Relaxed structures from a DFT study of interstitial H in amorphous In-Ga-Zn oxide (In:Ga:Zn = 2:1:1)

They can include metastable forms and reference structures, such as a clean host or a free molecule. Learned potentials proposed many of the starting structures, and made any amorphous part.

A periodic cell (Ga18HIn36O99Zn18, charge -1), relaxed in HSE06:
172
Lattice="13.1053 0 0 0 13.1053 0 0 0 13.1053" pbc="T T T"
O 4.88 11.348 0.036
O 2.124 2.077 0.267
O 2.289 5.523 0.323
In 2.816 11.06 0.345
O 10.486 6.762 0.363
Zn 11.756 11.69 0.444
O 8.969 4.348 0.508
In 8.571 0.048 0.586
O 6.472 0.457 0.573
O 12.342 1.037 0.594
In 11.094 4.669 0.552
In 4.428 5.467 0.613
Ga 1.026 0.637 0.714
In 8.037 6.305 0.818
Ga 8.974 9.839 0.924
O 7.802 8.385 1.03
In 5.685 2.307 1.119
O 1.796 9.389 1.087
In 0.949 6.856 1.293
O 4.807 8.643 1.444
O 10.294 12.46 1.558
O 12.594 5.467 1.775
O 6.184 5.755 1.771
O 8.898 1.581 2.027
In 5.42 12.109 1.982
O 12.598 11.244 2.064
In 10.979 1.367 2.157
Ga 0.395 9.729 2.238
O 4.3 1.254 2.282
In 2.55 2.561 2.308
O 12.604 8.17 2.261
O 10.891 3.479 2.442
O 3.884 4.201 2.427
O 3.529 11.202 2.375
O 1.52 0.346 2.469
In 10.64 7.672 2.549
O 9.847 9.634 2.534
O 6.936 10.749 2.497
O 6.861 3.052 2.575
In 8.839 3.819 2.648
O 9.178 6.125 2.748
In 6.473 8.733 2.675
O 0.522 2.809 2.821
O 2.35 7.172 2.771
In 3.211 9.03 2.797
In 10.878 11.39 3.311
Zn 7.603 1.379 3.538
In 12.61 4.402 3.542
Zn 3.071 5.614 3.523
O 6.249 0.069 3.641
In 5.805 4.474 3.663
Zn 2.233 12.015 3.651
O 1.432 9.99 3.824
O 11.603 0.5 3.927
Zn 7.545 11.612 4.131
In 0.469 1.203 4.21
Ga 4.588 1.156 4.159
O 6.812 7.6 4.317
O 4.649 9.084 4.308
O 2.658 2.088 4.454
O 7.846 4.527 4.577
O 9.344 11.868 4.617
O 1.598 5.027 4.699
O 4.621 5.789 4.662
O 10.272 7.894 4.722
In 8.511 6.567 4.777
O 3.857 12.671 4.817
O 8.847 1.856 4.859
O 5.378 2.618 4.959
O 11.878 10.568 5.047
O 11.542 5.148 5.107
Ga 0.3 9.537 5.238
Zn 10.079 0.472 5.273
Ga 5.022 7.476 5.256
Zn 4.684 10.814 5.322
O 1.087 12.623 5.3
O 0.1 7.713 5.367
Ga 1.96 3.39 5.6
O 6.563 10.905 5.644
O 0.193 2.783 5.68
Zn 10.334 9.609 5.735
Ga 1.457 6.526 5.857
O 2.909 7.631 5.995
In 8.237 3.224 6.26
In 11.456 6.902 6.266
H 8.953 6.508 6.512
In 2.787 12.812 6.664
Zn 4.87 2.621 6.844
In 12.037 4.025 6.827
O 3.495 10.87 6.821
O 5.697 7.267 6.917
O 0.71 10.212 6.918
In 12.831 12.121 6.898
O 10.984 0.081 6.985
O 10.15 3.123 7.06
O 2.958 3.28 7.078
Ga 7.491 10.656 7.119
O 0.565 5.56 7.207
O 9.304 10.338 7.181
O 6.895 2.063 7.427
O 11.131 8.581 7.437
In 2.528 9.129 7.391
O 4.372 0.672 7.741
Zn 6.272 0.297 7.789
O 1.11 0.423 7.814
O 7.727 4.673 7.879
Zn 5.898 5.634 7.869
O 10.971 5.633 7.995
Zn 10.736 1.733 8.147
O 7.624 12.179 8.185
O 1.012 8.021 8.377
Zn 5.474 8.405 8.43
O 5.114 3.906 8.451
O 7.073 9.475 8.465
In 9.961 12.003 8.471
Ga 9.218 5.481 8.634
O 3.059 5.808 8.634
O 12.41 2.874 8.686
Ga 3.267 3.968 8.823
In 9.518 8.765 8.817
O 12.059 11.37 8.794
Ga 1.285 6.293 8.851
In 12.59 9.295 8.868
Ga 0.761 1.744 9.046
Zn 6.837 3.203 9.042
O 3.805 9.132 9.041
O 8.466 7.087 9.322
Zn 3.457 0.551 9.505
O 9.919 0.742 9.555
O 2.399 2.399 9.632
O 5.626 6.7 9.606
O 2.432 11.987 9.843
O 9.267 10.593 9.935
In 11.727 4.399 10.081
Ga 3.596 10.6 10.092
In 7.171 10.815 10.121
O 9.717 4.573 10.169
O 0.373 5.381 10.199
O 11.147 8.371 10.163
O 5.204 11.442 10.273
Ga 3.972 6.34 10.438
O 0.075 0.923 10.541
Ga 8.532 1.162 10.705
O 7.589 2.72 10.693
O 2.31 7.161 10.693
Ga 7.104 7.177 10.654
O 0.576 9.864 10.659
In 0.421 11.952 10.684
O 3.322 4.553 10.79
O 7.435 12.824 10.926
O 4.327 1.109 11.132
O 6.704 8.936 11.213
Ga 1.606 8.618 11.512
Zn 10.004 11.025 11.635
Zn 8.445 4.217 11.653
Zn 1.6 5.541 11.678
O 11.605 12.158 11.716
In 11.555 1.312 11.778
In 3.283 2.738 11.787
O 3.2 9.684 11.773
In 5.59 12.831 11.846
O 7.607 5.989 11.901
O 11.697 3.502 11.996
O 4.7 6.856 12.141
In 11.433 8.047 12.151
O 9.536 1.233 12.256
O 0.34 7.639 12.499
In 5.131 8.872 12.564
O 1.342 12.273 12.735
O 4.873 3.547 12.903
O 8.415 11.207 12.924
O 10.615 9.733 12.983

A periodic cell (Ga18In36O99Zn18), relaxed in r2SCAN:
171
Lattice="13.1053 0 0 0 13.1053 0 0 0 13.1053" pbc="T T T"
O 4.949 11.286 0.043
O 2.14 2.099 0.257
O 10.486 6.693 0.277
In 2.853 11.075 0.337
O 2.267 5.487 0.361
O 8.947 4.282 0.539
Zn 11.853 11.805 0.465
In 8.558 13.069 0.541
O 6.466 0.448 0.597
O 12.343 0.962 0.581
In 11.086 4.601 0.561
In 4.432 5.501 0.65
Ga 1.054 0.66 0.695
In 8.017 6.252 0.817
O 7.779 8.342 1.039
Ga 9.009 9.754 0.968
In 5.75 2.341 1.137
O 1.815 9.396 1.064
In 0.956 6.839 1.353
O 4.795 8.601 1.477
O 10.275 12.375 1.55
O 6.195 5.757 1.834
O 12.422 5.614 1.912
O 8.871 1.509 1.997
In 5.437 12.132 2.01
In 10.955 1.292 2.138
O 12.607 11.294 2.106
Ga 0.428 9.792 2.217
O 4.345 1.274 2.299
In 2.589 2.575 2.297
In 10.774 7.506 2.35
O 12.673 8.219 2.3
O 10.93 3.413 2.434
O 3.545 11.224 2.374
O 1.559 0.367 2.453
O 3.914 4.223 2.455
O 6.969 10.762 2.52
O 9.869 9.46 2.604
O 6.889 3.043 2.662
In 8.882 3.714 2.718
O 9.251 6.072 2.689
In 6.466 8.746 2.697
O 0.56 2.86 2.779
O 2.361 7.175 2.825
In 3.218 9.048 2.823
In 10.835 11.314 3.322
Zn 7.658 1.285 3.541
In 12.602 4.382 3.603
Zn 3.093 5.615 3.553
O 6.253 0.07 3.71
In 5.806 4.483 3.713
Zn 2.255 12.036 3.655
O 1.46 10.035 3.82
O 11.622 0.499 3.931
In 0.481 1.216 4.167
Ga 4.612 1.179 4.186
Zn 7.548 11.601 4.175
O 4.665 9.122 4.339
O 6.798 7.632 4.364
O 2.681 2.094 4.464
In 8.505 6.586 4.597
O 9.33 11.998 4.587
O 8.947 2.026 4.717
O 7.856 4.62 4.667
O 1.614 5.043 4.732
O 4.617 5.795 4.729
O 3.869 12.68 4.823
O 5.398 2.641 5.009
O 11.835 10.502 5.041
O 11.487 5.148 5.142
O 10.107 7.73 5.098
Ga 0.319 9.563 5.222
Zn 10.117 0.568 5.26
Ga 4.982 7.502 5.31
O 0.141 7.734 5.329
Zn 4.703 10.848 5.345
O 1.094 12.639 5.288
O 0.182 2.817 5.626
Ga 1.974 3.391 5.603
O 6.578 10.929 5.702
Zn 10.366 9.533 5.835
Ga 1.502 6.559 5.857
O 2.959 7.664 6.007
In 8.23 3.217 6.27
In 11.623 6.873 6.407
In 2.796 12.851 6.669
In 12.005 3.986 6.83
Zn 4.86 2.615 6.872
O 5.76 7.29 6.936
O 0.725 10.248 6.902
O 3.543 10.916 6.87
In 12.841 12.16 6.896
O 10.979 0.107 6.99
O 10.139 3.059 7.072
O 2.929 3.264 7.109
O 0.477 5.671 7.204
O 9.339 10.375 7.209
Ga 7.52 10.682 7.174
O 6.933 2.044 7.45
In 2.558 9.179 7.406
O 11.178 8.595 7.499
Zn 6.276 0.281 7.84
O 1.123 0.463 7.812
O 4.399 0.706 7.76
O 7.742 4.714 7.854
Zn 5.869 5.641 7.864
O 10.906 5.6 8.032
Zn 10.753 1.726 8.203
O 7.655 12.201 8.263
O 5.122 3.913 8.444
O 1.039 8.064 8.37
Zn 5.53 8.425 8.454
O 7.153 9.464 8.513
In 9.997 12.017 8.516
O 3.054 5.826 8.594
O 12.427 2.886 8.693
Ga 3.267 3.993 8.839
Ga 9.195 5.435 8.75
O 12.113 11.415 8.827
Ga 1.301 6.34 8.874
In 9.519 8.767 8.854
In 12.619 9.331 8.906
Zn 6.833 3.203 9.046
Ga 0.79 1.767 9.064
O 3.852 9.117 9.057
O 8.474 7.064 9.361
Zn 3.469 0.556 9.515
O 9.999 0.755 9.65
O 5.63 6.697 9.613
O 2.428 2.415 9.66
O 2.459 11.978 9.827
O 9.332 10.595 9.984
In 11.744 4.402 10.109
Ga 3.642 10.601 10.09
O 9.713 4.483 10.238
O 0.388 5.402 10.206
O 11.173 8.335 10.152
In 7.234 10.806 10.208
O 5.251 11.457 10.262
Ga 3.987 6.376 10.465
O 0.112 0.935 10.557
Ga 8.55 1.172 10.739
O 7.554 2.699 10.699
O 2.313 7.177 10.689
Ga 7.099 7.151 10.685
O 0.56 9.85 10.737
In 0.447 11.954 10.683
O 3.341 4.594 10.789
O 7.504 12.808 11.041
O 4.344 1.119 11.135
O 6.743 8.918 11.235
Ga 1.639 8.627 11.572
In 11.542 1.292 11.741
Zn 8.421 4.146 11.711
Zn 1.584 5.573 11.71
Zn 10.072 10.944 11.705
O 11.62 12.134 11.723
In 3.312 2.771 11.789
O 3.23 9.696 11.772
O 7.576 5.921 11.905
In 5.596 12.833 11.861
O 11.765 3.48 12.019
In 11.488 8.012 12.12
O 4.705 6.89 12.171
O 9.538 1.275 12.307
O 0.383 7.573 12.523
In 5.181 8.917 12.608
O 1.36 12.279 12.731
O 4.904 3.58 12.922
O 8.427 11.096 12.929
O 10.649 9.642 13.045

A periodic cell (Ga18HIn36O99Zn18, charge +1), relaxed in r2SCAN:
172
Lattice="13.1053 0 0 0 13.1053 0 0 0 13.1053" pbc="T T T"
O 4.9 11.341 0.072
O 2.203 2.089 0.217
O 2.394 5.516 0.281
O 10.489 6.749 0.317
In 11.076 4.644 0.439
In 2.796 11.031 0.422
Zn 11.812 11.551 0.448
O 12.38 1.155 0.525
O 8.913 4.329 0.536
In 8.566 0.004 0.642
O 6.484 0.498 0.577
Ga 1.045 0.67 0.641
In 4.468 5.56 0.814
In 8.076 6.346 0.856
Ga 8.98 9.857 0.935
O 7.788 8.417 1.04
In 5.704 2.376 1.125
O 1.844 9.314 1.198
In 1.057 6.875 1.285
O 10.352 12.406 1.527
O 12.675 5.426 1.584
O 4.88 8.635 1.553
O 6.271 5.772 1.889
In 5.432 12.16 2.023
In 11.013 1.326 2.096
O 8.928 1.535 2.103
O 12.662 11.193 2.095
O 4.372 1.234 2.287
In 2.611 2.534 2.271
O 10.924 3.469 2.342
O 1.556 0.348 2.408
O 12.69 8.083 2.369
Ga 0.447 9.677 2.358
O 3.551 11.195 2.432
O 3.946 4.193 2.508
In 10.684 7.668 2.516
O 9.869 9.621 2.538
O 7.029 10.812 2.458
O 6.897 3.049 2.628
In 8.879 3.807 2.685
O 9.257 6.087 2.744
O 2.524 7.051 2.742
In 6.553 8.791 2.792
O 0.609 2.848 2.85
In 3.273 8.985 2.889
In 10.939 11.36 3.331
In 12.593 4.431 3.387
Zn 7.648 1.389 3.612
O 6.3 0.082 3.701
Zn 3.118 5.547 3.684
Zn 2.293 12.024 3.685
In 5.878 4.49 3.757
O 11.617 0.472 3.904
O 1.501 9.876 3.931
In 0.493 1.152 4.141
Zn 7.61 11.639 4.129
Ga 4.639 1.174 4.192
O 4.781 9.111 4.339
O 2.748 2.043 4.4
O 6.954 7.628 4.431
O 9.41 11.835 4.649
O 7.915 4.551 4.651
O 10.379 7.861 4.694
O 4.7 5.81 4.794
In 8.655 6.548 4.812
O 8.914 1.901 4.938
O 3.913 12.677 4.853
O 5.468 2.619 5.024
O 1.738 5.001 4.985
O 11.607 5.067 5.043
O 11.981 10.469 5.074
Zn 10.098 0.451 5.26
Ga 5.146 7.527 5.335
Ga 0.386 9.38 5.346
O 1.135 12.596 5.272
Zn 4.74 10.844 5.369
Ga 2.023 3.255 5.597
O 0.377 7.521 5.626
O 6.628 10.899 5.619
O 0.254 2.638 5.693
Zn 10.391 9.559 5.746
O 3.174 7.72 6.116
Ga 1.879 6.449 6.159
In 8.154 3.206 6.335
In 11.553 6.842 6.272
In 11.978 3.8 6.668
In 2.831 12.828 6.701
O 9.505 6.354 6.764
Zn 4.889 2.517 6.891
O 3.563 10.886 6.873
In 12.844 12.088 6.851
O 10.992 0.13 6.984
O 5.837 7.325 7.003
O 0.761 10.177 6.993
O 2.933 2.905 7.096
Ga 7.538 10.682 7.112
O 9.346 10.3 7.173
O 10.047 3.326 7.332
O 11.223 8.574 7.422
In 2.582 9.173 7.503
O 6.852 2.049 7.559
O 1.127 0.327 7.838
O 4.432 0.622 7.83
O 2.115 5.433 7.846
Zn 5.704 5.661 7.836
Zn 6.302 0.246 7.938
O 7.459 4.655 7.866
O 12.309 5.525 7.914
Zn 10.669 1.726 8.148
O 7.759 12.224 8.159
Ga 8.845 5.72 8.309
O 4.929 3.989 8.393
O 1.01 7.941 8.398
Zn 5.5 8.469 8.494
O 7.049 9.575 8.489
In 9.991 12.014 8.484
O 12.415 2.741 8.61
Ga 3.066 3.949 8.682
In 9.561 8.773 8.778
In 12.621 9.315 8.844
O 12.068 11.391 8.783
Ga 0.774 6.221 8.852
Ga 0.77 1.648 9.051
Zn 6.636 3.256 9.1
O 3.831 9.146 9.149
O 8.34 7.208 9.333
Zn 3.492 0.582 9.563
O 9.999 0.775 9.66
O 2.342 2.43 9.678
O 5.567 6.703 9.665
O 9.815 5.066 9.813
In 11.764 4.284 9.904
O 9.315 10.584 9.945
O 2.482 12.03 9.925
O 11.184 8.274 10.128
Ga 3.637 10.636 10.176
In 7.22 10.846 10.175
O 5.238 11.485 10.312
O 0.271 5.409 10.411
H 9.683 5.799 10.439
O 3.316 4.676 10.544
O 0.097 0.905 10.582
O 7.662 2.818 10.629
O 2.425 7.135 10.634
O 0.633 9.846 10.611
Ga 8.533 1.193 10.732
Ga 4.099 6.393 10.746
Ga 7.053 7.223 10.717
In 0.454 11.94 10.699
O 7.401 12.895 10.872
O 4.436 1.265 11.099
O 6.717 8.981 11.252
Ga 1.697 8.606 11.436
Zn 10.037 11.002 11.642
In 11.482 1.241 11.714
In 3.32 2.884 11.734
Zn 1.608 5.614 11.701
O 11.63 12.115 11.742
O 11.409 3.472 11.794
O 3.229 9.687 11.838
Zn 8.144 4.107 11.889
O 7.742 6.008 11.875
In 5.573 12.883 11.874
In 11.514 8.044 12.134
O 9.474 1.246 12.321
O 4.879 6.925 12.324
O 0.444 7.652 12.474
In 5.248 9.03 12.709
O 1.329 12.233 12.756
O 4.924 3.68 12.894
O 8.42 11.188 12.874
O 10.667 9.718 13.006

A periodic cell (Ga18HIn36O99Zn18, charge +1), relaxed in HSE06:
172
Lattice="13.1053 0 0 0 13.1053 0 0 0 13.1053" pbc="T T T"
O 4.88 11.364 0.084
O 2.192 2.108 0.236
O 2.397 5.526 0.274
O 10.511 6.743 0.297
In 11.071 4.653 0.423
In 2.8 11.036 0.44
O 12.381 1.176 0.544
O 8.912 4.345 0.518
Zn 11.781 11.521 0.468
In 8.575 0.009 0.642
O 6.492 0.489 0.582
Ga 1.043 0.685 0.667
In 4.465 5.522 0.802
In 8.061 6.344 0.847
Ga 8.997 9.844 0.927
In 5.693 2.345 1.13
O 7.816 8.403 1.063
O 1.847 9.335 1.208
In 1.056 6.862 1.277
O 4.883 8.668 1.545
O 10.351 12.419 1.545
O 12.688 5.399 1.552
O 6.266 5.759 1.865
In 5.434 12.137 2.026
In 11.006 1.325 2.106
O 8.928 1.546 2.091
O 12.647 11.165 2.107
O 4.352 1.243 2.283
In 2.601 2.546 2.288
O 10.905 3.472 2.318
O 12.68 8.068 2.338
O 1.536 0.363 2.432
Ga 0.445 9.658 2.365
O 3.55 11.199 2.443
O 3.932 4.201 2.506
In 10.678 7.675 2.517
O 9.89 9.621 2.523
O 7.006 10.796 2.485
O 6.892 3.055 2.602
In 8.864 3.812 2.643
O 9.262 6.09 2.723
O 2.504 7.07 2.737
In 6.548 8.785 2.78
O 0.615 2.863 2.894
In 3.271 8.988 2.883
In 12.558 4.427 3.348
In 10.937 11.352 3.337
Zn 7.637 1.404 3.605
O 6.29 0.085 3.676
In 5.87 4.476 3.741
Zn 3.121 5.572 3.682
Zn 2.287 12.039 3.69
O 11.62 0.497 3.904
O 1.491 9.858 3.934
Zn 7.592 11.634 4.149
In 0.488 1.163 4.168
Ga 4.627 1.171 4.179
O 4.772 9.097 4.334
O 2.744 2.046 4.405
O 6.969 7.642 4.421
O 7.92 4.541 4.622
O 9.407 11.835 4.629
O 10.373 7.84 4.685
O 4.727 5.824 4.759
In 8.651 6.538 4.784
O 3.905 12.685 4.857
O 8.886 1.871 4.954
O 5.452 2.622 4.998
O 1.78 5.006 5.007
O 11.653 5.057 5.034
O 11.965 10.434 5.055
Zn 10.1 0.441 5.257
Ga 5.164 7.527 5.327
Ga 0.377 9.375 5.346
O 1.122 12.606 5.292
Zn 4.728 10.833 5.373
Ga 2.031 3.259 5.603
O 0.275 2.629 5.732
O 0.375 7.52 5.653
O 6.611 10.927 5.652
Zn 10.397 9.535 5.766
O 3.171 7.717 6.143
Ga 1.883 6.447 6.174
In 8.183 3.217 6.32
In 11.549 6.83 6.255
In 11.991 3.798 6.663
O 9.511 6.308 6.721
In 2.833 12.825 6.698
Zn 4.893 2.535 6.879
O 3.524 10.882 6.855
In 12.857 12.092 6.884
O 11.001 0.11 6.981
O 5.828 7.331 7.001
O 0.743 10.17 6.993
O 2.951 2.925 7.098
Ga 7.528 10.673 7.133
O 9.329 10.271 7.186
O 10.073 3.293 7.294
O 11.213 8.54 7.439
O 6.85 2.072 7.523
In 2.561 9.174 7.502
O 4.433 0.611 7.819
Zn 5.726 5.671 7.85
O 1.143 0.322 7.854
Zn 6.32 0.264 7.883
O 7.482 4.662 7.859
O 2.105 5.433 7.864
O 12.308 5.517 7.893
Zn 10.691 1.708 8.144
O 7.762 12.226 8.149
Ga 8.86 5.739 8.289
O 4.935 4.004 8.407
O 1.003 7.947 8.431
Zn 5.47 8.473 8.49
O 7.006 9.595 8.51
In 9.979 12.007 8.469
O 12.42 2.741 8.625
Ga 3.072 3.952 8.688
Ga 0.746 6.22 8.835
In 9.588 8.789 8.806
In 12.62 9.321 8.847
O 12.035 11.367 8.761
Ga 0.773 1.642 9.062
Zn 6.658 3.257 9.079
O 3.807 9.176 9.138
O 8.358 7.224 9.319
Zn 3.509 0.586 9.56
O 9.975 0.756 9.633
O 2.339 2.434 9.684
O 5.572 6.717 9.678
O 9.854 5.092 9.777
In 11.778 4.27 9.914
O 9.295 10.592 9.945
O 2.486 12.045 9.957
O 11.193 8.309 10.151
Ga 3.632 10.647 10.185
In 7.207 10.85 10.18
O 5.236 11.476 10.345
O 0.251 5.433 10.408
H 9.724 5.822 10.399
O 0.081 0.892 10.58
O 7.682 2.812 10.615
O 3.317 4.667 10.563
O 0.65 9.865 10.603
Ga 8.536 1.178 10.725
O 2.453 7.145 10.651
Ga 7.067 7.243 10.706
Ga 4.11 6.379 10.758
In 0.482 11.945 10.754
O 7.394 12.889 10.886
O 4.427 1.253 11.121
O 6.71 8.983 11.275
Ga 1.702 8.613 11.425
Zn 10.044 11.009 11.634
In 11.496 1.233 11.742
In 3.318 2.867 11.745
Zn 1.618 5.628 11.683
O 11.406 3.47 11.793
O 3.23 9.692 11.847
O 11.649 12.113 11.761
Zn 8.138 4.124 11.865
O 7.741 6.024 11.865
In 5.572 12.881 11.885
In 11.532 8.044 12.143
O 9.488 1.215 12.304
O 4.876 6.906 12.339
O 0.455 7.673 12.478
In 5.212 9.008 12.695
O 1.353 12.255 12.783
O 4.917 3.646 12.907
O 8.444 11.194 12.899
O 10.669 9.711 12.992

A periodic cell (Ga18HIn36O99Zn18, charge +1), relaxed in r2SCAN:
172
Lattice="13.1053 0 0 0 13.1053 0 0 0 13.1053" pbc="T T T"
O 4.904 11.335 0.055
O 2.134 2.108 0.219
O 10.543 6.723 0.283
O 8.94 4.352 0.405
O 2.237 5.42 0.365
In 2.81 11.037 0.407
Zn 11.94 11.839 0.436
O 12.351 0.961 0.531
In 11.079 4.645 0.469
O 6.469 0.493 0.563
Ga 1.069 0.653 0.648
In 8.546 13.072 0.595
In 7.956 6.283 0.808
Ga 8.999 9.748 0.802
In 4.304 5.618 0.963
O 7.734 8.378 0.995
In 5.713 2.39 1.053
O 1.852 9.31 1.169
In 1.013 6.886 1.359
O 10.323 12.399 1.504
O 4.912 8.705 1.583
O 12.573 5.508 1.724
O 6.195 5.779 1.917
In 5.436 12.149 2.007
In 10.967 1.317 2.1
O 8.887 1.535 2.052
O 12.663 11.22 2.056
O 4.35 1.307 2.261
In 2.592 2.593 2.262
O 10.891 3.443 2.343
Ga 0.454 9.714 2.308
O 1.558 0.337 2.41
In 10.686 7.602 2.415
O 12.7 8.125 2.421
O 9.881 9.565 2.417
O 3.549 11.21 2.418
O 7.023 10.824 2.484
O 6.863 3.065 2.591
In 8.83 3.828 2.559
O 3.847 4.261 2.629
O 2.696 7.012 2.609
O 9.194 6.064 2.696
O 0.551 2.82 2.768
In 6.595 8.798 2.803
In 3.292 9.004 2.891
In 10.908 11.298 3.239
In 12.557 4.364 3.434
Zn 7.627 1.407 3.565
O 6.273 0.097 3.669
Zn 2.283 12.034 3.674
In 5.832 4.488 3.755
O 11.591 0.463 3.897
Zn 3.062 5.63 3.858
O 1.512 9.904 3.891
In 0.475 1.164 4.119
Ga 4.627 1.206 4.147
Zn 7.598 11.668 4.143
O 2.675 2.086 4.4
O 4.777 9.147 4.372
O 6.955 7.657 4.468
O 7.898 4.516 4.628
O 10.272 7.892 4.61
O 9.431 11.695 4.649
O 4.723 5.826 4.844
In 8.622 6.504 4.82
O 3.887 12.73 4.823
O 8.827 1.756 4.985
O 5.436 2.635 5.016
O 11.547 5.07 5.042
O 11.962 10.472 5.003
O 1.688 5.084 5.13
Zn 10.079 0.361 5.253
Ga 0.355 9.399 5.273
Zn 4.742 10.914 5.339
O 1.119 12.618 5.263
Ga 5.142 7.551 5.357
O 0.326 7.549 5.494
O 0.182 2.729 5.623
Ga 1.981 3.302 5.616
Zn 10.293 9.658 5.636
O 6.612 11.016 5.665
In 11.495 6.921 6.078
O 3.123 7.737 6.075
In 8.102 3.171 6.3
Ga 1.748 6.555 6.343
In 11.873 3.812 6.664
In 2.822 12.93 6.672
O 9.53 6.321 6.806
In 12.84 12.096 6.83
Zn 4.883 2.519 6.895
O 0.759 10.177 6.934
O 3.582 10.995 6.861
O 10.979 0.094 6.99
O 5.779 7.343 7.042
O 2.898 2.871 7.096
O 9.306 10.269 7.169
Ga 7.502 10.681 7.151
O 9.996 3.245 7.266
O 11.246 8.604 7.309
In 2.637 9.269 7.398
O 6.819 2.037 7.548
O 1.101 0.36 7.814
O 4.427 0.639 7.847
Zn 6.3 0.231 7.941
O 7.473 4.652 7.863
O 2.139 5.405 7.95
O 12.22 5.648 7.898
Zn 5.741 5.664 7.863
O 1.074 7.838 8.142
Zn 10.642 1.709 8.154
O 7.767 12.218 8.205
O 4.931 3.98 8.408
Ga 8.939 5.605 8.403
H 11.685 6.268 8.427
Zn 5.449 8.471 8.537
O 6.982 9.591 8.517
In 9.998 11.977 8.498
O 12.408 2.813 8.587
Ga 3.08 3.904 8.689
In 9.601 8.713 8.698
In 12.687 9.264 8.713
O 12.1 11.351 8.764
Ga 0.747 1.68 9.026
Zn 6.668 3.246 9.099
O 3.759 9.155 9.126
Ga 1.269 6.401 9.215
O 8.345 7.192 9.268
Zn 3.482 0.585 9.574
O 10.014 0.752 9.67
O 2.328 2.418 9.689
O 5.528 6.714 9.716
O 9.798 4.865 9.877
O 11.298 8.1 9.944
O 9.347 10.508 9.923
O 2.471 12.032 9.92
In 11.741 4.27 10.003
Ga 3.631 10.639 10.167
In 7.249 10.847 10.201
O 5.237 11.483 10.297
O 0.24 5.472 10.421
O 0.077 0.887 10.531
O 0.674 9.78 10.503
O 7.691 2.837 10.63
O 3.258 4.675 10.571
O 2.385 7.122 10.604
Ga 7.102 7.26 10.646
In 0.438 11.902 10.618
Ga 8.535 1.219 10.736
Ga 4.107 6.324 10.824
O 7.416 12.9 10.9
O 4.408 1.269 11.13
O 6.694 8.981 11.241
Zn 8.55 4.367 11.487
Ga 1.689 8.625 11.503
Zn 10.081 10.966 11.627
In 11.49 1.22 11.687
O 11.651 12.079 11.688
In 3.275 2.881 11.755
Zn 1.456 5.551 11.834
O 3.226 9.676 11.829
O 11.562 3.426 11.896
O 7.595 6.03 11.858
In 5.566 12.879 11.855
In 11.492 7.924 11.981
O 9.507 1.212 12.313
O 4.649 6.955 12.438
O 0.444 7.627 12.484
In 5.273 9.008 12.732
O 1.316 12.214 12.737
O 10.577 9.542 12.836
O 8.419 11.149 12.824
O 4.753 3.727 12.997
